Relaxed structures: AgNbO3/KNb0.25Sb0.75O3 on BiAl0.75Lu0.25O3(001)

Each layer is strained to the substrate's lattice, and an alloy is one ordered cell. In a superlattice, the layers' middles were held while the interfaces relaxed.

Bulk KNb0.25Sb0.75O3, strained in its (001) plane, started from a⁻a⁻c⁺ tilts (KNb0.25Sb0.75O3), relaxed in r2SCAN:
{"group": "P4/m", "cell": {"a": 5.483, "c": 8.011}, "sites": [["K", "4i", 0, 0.5, 0.2508], ["Nb", "1a", 0, 0, 0], ["O", "2g", 0, 0, 0.2508], ["O", "2h", 0.5, 0.5, 0.2506], ["O", "4j", 0.25, 0.7491, 0], ["O", "4k", 0.2451, 0.2552, 0.5], ["Sb", "1b", 0, 0, 0.5], ["Sb", "1c", 0.5, 0.5, 0], ["Sb", "1d", 0.5, 0.5, 0.5]]}

Bulk KNb0.25Sb0.75O3, strained in its (001) plane, started from a⁻a⁻c⁻ tilts (KNb0.25Sb0.75O3), relaxed in r2SCAN:
{"group": "P4/m", "cell": {"a": 5.483, "c": 8.011}, "sites": [["K", "4i", 0, 0.5, 0.2507], ["Nb", "1a", 0, 0, 0], ["O", "2g", 0, 0, 0.2508], ["O", "2h", 0.5, 0.5, 0.2506], ["O", "4j", 0.2495, 0.2514, 0], ["O", "4k", 0.2424, 0.7421, 0.5], ["Sb", "1b", 0, 0, 0.5], ["Sb", "1c", 0.5, 0.5, 0], ["Sb", "1d", 0.5, 0.5, 0.5]]}

A superlattice of the two layers (11 Ag, 13 K, 14 Nb, 72 O and 10 Sb atoms), relaxed in r2SCAN:
120
Lattice="5.483 0 0 0 5.483 0 -0.0002 0.0003 47.8587" pbc="T T T"
Nb 0.015 0.006 0.011
Sb 2.738 2.744 0.003
O 3.938 1.207 0.086
O 4.265 3.951 0.082
O 0.156 0.024 1.994
Ag 2.701 0.009 1.972
Ag 0.038 2.748 1.969
O 2.565 2.77 1.983
O 3.813 1.07 3.83
O 4.414 3.812 3.826
Nb 5.45 0.119 3.976
Nb 2.783 2.859 3.969
O 1.103 1.623 4.124
O 1.639 4.365 4.123
O 2.968 2.682 5.948
Ag 2.708 0.087 5.958
Ag 0.035 2.83 5.958
O 5.253 5.416 5.959
O 1.111 1.629 7.758
O 1.631 4.37 7.758
Nb 0 0 7.936
Nb 2.741 2.742 7.936
O 3.852 1.113 8.114
O 4.372 3.854 8.114
O 0.243 0.057 9.92
Ag 0.003 2.691 9.92
O 2.498 2.799 9.92
Ag 2.738 5.432 9.92
O 3.852 1.113 11.727
O 4.372 3.854 11.727
Nb 0 0 11.904
Nb 2.741 2.741 11.904
O 1.111 1.629 12.082
O 1.631 4.37 12.082
Ag 2.745 0.051 13.888
O 2.985 2.684 13.888
Ag 5.48 2.792 13.888
O 5.24 5.426 13.888
O 1.089 1.651 15.695
O 1.625 4.358 15.724
Nb 0.109 0.028 15.854
Nb 2.86 2.71 15.884
O 3.818 1.065 16.002
O 4.373 3.842 16.063
O 0.175 0.099 17.844
Ag 2.743 5.441 17.85
Ag 0.019 2.719 17.879
O 2.54 2.726 17.857
O 3.869 1.13 19.724
O 4.37 3.855 19.744
Nb 2.638 2.774 19.844
O 1.628 4.376 19.834
Nb 5.393 5.481 19.823
O 1.133 1.61 20.033
O 2.863 2.782 21.842
O 5.41 5.426 21.829
K 2.707 0.035 21.873
Ag 5.438 2.749 21.857
Nb 5.466 0.001 23.833
O 1.382 1.365 23.785
Sb 2.736 2.75 23.838
O 1.342 4.092 23.808
O 4.127 1.401 23.852
O 4.072 4.149 23.899
O 0.02 0.013 25.848
K 2.734 0.005 25.848
O 2.71 2.733 25.84
K 5.476 2.745 25.841
Sb 5.481 0.003 27.837
O 4.064 1.331 27.832
Sb 2.736 2.744 27.839
O 4.15 4.07 27.823
O 1.412 4.157 27.845
O 1.325 1.419 27.855
K 2.74 0.002 29.833
O 2.746 2.745 29.834
K 5.481 2.744 29.833
O 5.476 5.482 29.831
Nb 0 0 31.837
O 1.376 1.371 31.837
O 4.112 1.376 31.838
Sb 2.741 2.742 31.837
O 1.371 4.107 31.837
O 4.107 4.112 31.838
O 0 0 33.846
K 2.741 0 33.847
K 0 2.742 33.847
O 2.741 2.742 33.845
Sb 0 0 35.843
O 4.084 1.344 35.842
O 1.344 1.4 35.843
Sb 2.741 2.742 35.843
O 1.399 4.139 35.843
O 4.139 4.084 35.842
O 0 0 37.839
K 2.741 0 37.839
K 0 2.742 37.839
O 2.742 2.742 37.841
Nb 0.001 0.003 39.847
O 1.372 1.377 39.843
Sb 2.741 2.744 39.846
O 1.374 4.114 39.843
O 4.109 1.375 39.851
O 4.11 4.112 39.851
O 0.012 0.004 41.857
K 2.742 0.006 41.852
K 0 2.748 41.852
O 2.727 2.747 41.853
O 4.16 1.428 43.826
Sb 2.744 2.748 43.85
O 4.062 4.166 43.829
Sb 5.481 0.007 43.854
O 1.42 1.332 43.869
O 1.326 4.071 43.871
K 2.742 0.013 45.83
O 5.438 0.007 45.848
K 0.002 2.758 45.829
O 2.792 2.742 45.855
O 1.213 1.53 47.795
O 1.517 4.261 47.79
